Relaxed point defects in Be4Se3Te (P3m1)

Each is one defect in a periodic cell, named by the atoms that it adds and removes. Nearby atoms may have rearranged, and its site needn't be the most stable one. Unless it was free, the lattice is the bulk crystal's, which may come from another functional.

One interstitial H atom (Be28HSe21Te7, charge +1), loosely relaxed in r2SCAN+rVV10:
57
Lattice="-7.4431 -6.4459 0 -9.3038 3.2229 0 0 0 -12.2706" pbc="T T T"
Be -11.165 -4.286 -12.264
Be -7.475 -4.265 -12.255
Be -1.916 -1.076 -12.262
Be -5.601 -1.047 -12.26
Be -12.981 -1.064 -12.226
Be -9.273 -1.139 -12.206
Be -7.377 2.123 -12.2
Se -11.174 -4.281 -10.058
Se -7.45 -4.28 -10.053
Se -5.589 -1.056 -10.054
Se -1.871 -1.059 -10.06
Se -13.025 -1.062 -10.041
Se -9.304 -1.067 -10.031
Se -7.463 2.17 -10.038
Be -9.312 -5.349 -9.327
Be -14.896 -2.112 -9.319
Be -11.167 -2.138 -9.313
Be -7.436 -2.13 -9.316
Be -3.728 -2.125 -9.327
Be -9.328 1.091 -9.32
Be -5.58 1.09 -9.324
Se -9.316 -5.354 -7.094
Se -14.896 -2.126 -7.087
Se -11.179 -2.132 -7.086
Se -7.451 -2.13 -7.089
Se -3.734 -2.121 -7.097
Se -9.314 1.097 -7.09
Se -5.595 1.095 -7.09
Be -11.175 -4.286 -6.368
Be -7.459 -4.285 -6.371
Be -13.035 -1.053 -6.373
Be -9.316 -1.066 -6.381
Be -5.596 -1.061 -6.366
Be -1.876 -1.061 -6.373
Be -7.455 2.164 -6.372
Se -11.171 -4.284 -4.122
Se -7.461 -4.281 -4.125
Se -13.027 -1.06 -4.126
Se -9.31 -1.07 -4.138
Se -5.594 -1.054 -4.121
Se -1.877 -1.062 -4.126
Se -7.459 2.166 -4.114
Be -14.894 -2.115 -3.47
Be -9.322 1.079 -3.48
Be -9.312 -5.358 -3.416
Be -11.166 -2.133 -3.426
Be -7.448 -2.128 -3.424
Be -3.735 -2.13 -3.425
Be -5.588 1.097 -3.435
Te -9.308 -5.368 -0.959
Te -14.894 -2.052 -0.988
Te -11.149 -2.122 -0.963
Te -7.443 -2.121 -0.966
Te -3.765 -2.141 -0.965
Te -9.359 1.033 -0.988
Te -5.596 1.11 -0.982
H -8.421 2.67 -0.867

One interstitial H atom (Be28HSe21Te7, charge -1), loosely relaxed in r2SCAN+rVV10:
57
Lattice="-7.4431 -6.4459 0 -9.3038 3.2229 0 0 0 -12.2706" pbc="T T T"
Be -7.447 2.14 -12.253
Se -11.159 -4.299 -10.085
Se -7.438 -4.302 -10.072
Se -13.011 -1.081 -10.074
Se -9.291 -1.084 -10.075
Se -5.573 -1.083 -10.091
Se -1.857 -1.075 -10.072
Se -7.427 2.135 -10.045
Be -9.299 -5.366 -9.355
Be -3.712 -2.149 -9.352
Be -14.874 -2.146 -9.331
Be -11.149 -2.149 -9.342
Be -7.429 -2.149 -9.344
Be -9.299 1.071 -9.331
Be -5.561 1.066 -9.349
Se -9.299 -5.362 -7.13
Se -11.152 -2.152 -7.118
Se -14.869 -2.14 -7.103
Se -7.422 -2.148 -7.116
Se -3.707 -2.147 -7.125
Se -9.307 1.067 -7.104
Se -5.566 1.062 -7.123
Be -11.164 -4.298 -6.381
Be -7.435 -4.305 -6.385
Be -5.564 -1.093 -6.371
Be -1.859 -1.07 -6.387
Be -7.438 2.137 -6.42
Be -12.983 -1.065 -6.319
Be -9.291 -1.113 -6.32
Se -11.209 -4.27 -4.154
Se -7.508 -4.281 -4.165
Se -1.923 -1.003 -4.17
Se -7.343 2.07 -4.221
Se -12.977 -1.057 -4.142
Se -9.274 -1.099 -4.139
Se -5.561 -1.109 -4.138
Be -9.379 -5.309 -3.473
Be -3.686 -2.197 -3.463
Be -11.134 -2.083 -3.496
Be -7.472 -2.143 -3.458
Be -5.543 1.034 -3.426
Be -15.534 -2.585 -3.17
Be -9.269 1.827 -3.183
H -9.208 3.151 -2.642
Te -9.322 -5.361 -0.985
Te -11.156 -2.155 -1.005
Te -7.427 -2.169 -0.986
Te -3.697 -2.141 -0.99
Te -5.592 1.068 -0.974
Te -14.847 -2.144 -0.906
Te -9.29 1.04 -0.908
Be -11.174 -4.299 -0.038
Be -7.442 -4.322 -0.023
Be -12.98 -1.065 -0.029
Be -9.297 -1.131 -0.03
Be -5.571 -1.096 -0.046
Be -1.848 -1.074 -0.022

One interstitial H atom (Be28HSe21Te7, atomic moments summing to 0.6 μB), loosely relaxed in r2SCAN+rVV10:
57
Lattice="-7.4431 -6.4459 0 -9.3038 3.2229 0 0 0 -12.2706" pbc="T T T"
Be -1.687 -0.974 -12.218
H -0.399 -0.274 -11.832
Se -11.161 -4.3 -10.081
Se -7.452 -4.296 -10.096
Se -13.031 -1.082 -10.082
Se -9.304 -1.071 -10.084
Se -5.585 -1.073 -10.083
Se -7.445 2.14 -10.093
Se -1.903 -1.1 -10.004
Be -14.893 -2.152 -9.368
Be -11.164 -2.144 -9.363
Be -7.443 -2.143 -9.361
Be -5.581 1.077 -9.355
Be -9.302 -5.375 -9.344
Be -3.754 -2.164 -9.328
Be -9.307 1.083 -9.343
Se -9.302 -5.356 -7.107
Se -14.88 -2.141 -7.121
Se -11.165 -2.136 -7.122
Se -7.438 -2.14 -7.119
Se -3.727 -2.147 -7.096
Se -9.298 1.077 -7.106
Se -5.577 1.078 -7.115
Be -11.167 -4.289 -6.39
Be -7.435 -4.293 -6.391
Be -13.024 -1.074 -6.372
Be -9.301 -1.083 -6.389
Be -5.58 -1.075 -6.374
Be -1.86 -1.072 -6.388
Be -7.436 2.15 -6.392
Se -11.158 -4.288 -4.152
Se -7.425 -4.287 -4.153
Se -1.843 -1.065 -4.15
Se -7.425 2.158 -4.153
Se -13.013 -1.063 -4.128
Se -9.288 -1.077 -4.15
Se -5.562 -1.068 -4.131
Be -9.29 -5.352 -3.461
Be -9.283 1.08 -3.468
Be -14.874 -2.136 -3.427
Be -11.15 -2.138 -3.432
Be -7.42 -2.136 -3.429
Be -3.692 -2.129 -3.404
Be -5.566 1.086 -3.428
Te -9.305 -5.293 -1.031
Te -14.863 -2.118 -0.987
Te -11.14 -2.121 -0.988
Te -7.391 -2.114 -0.987
Te -3.632 -2.092 -0.954
Te -9.235 1.046 -1.033
Te -5.537 1.099 -0.988
Be -7.416 2.154 -0.051
Be -11.156 -4.271 -0.026
Be -7.437 -4.279 -0.049
Be -9.274 -1.082 -0.029
Be -5.529 -1.055 -0.031
Be -12.999 -1.039 -0.032
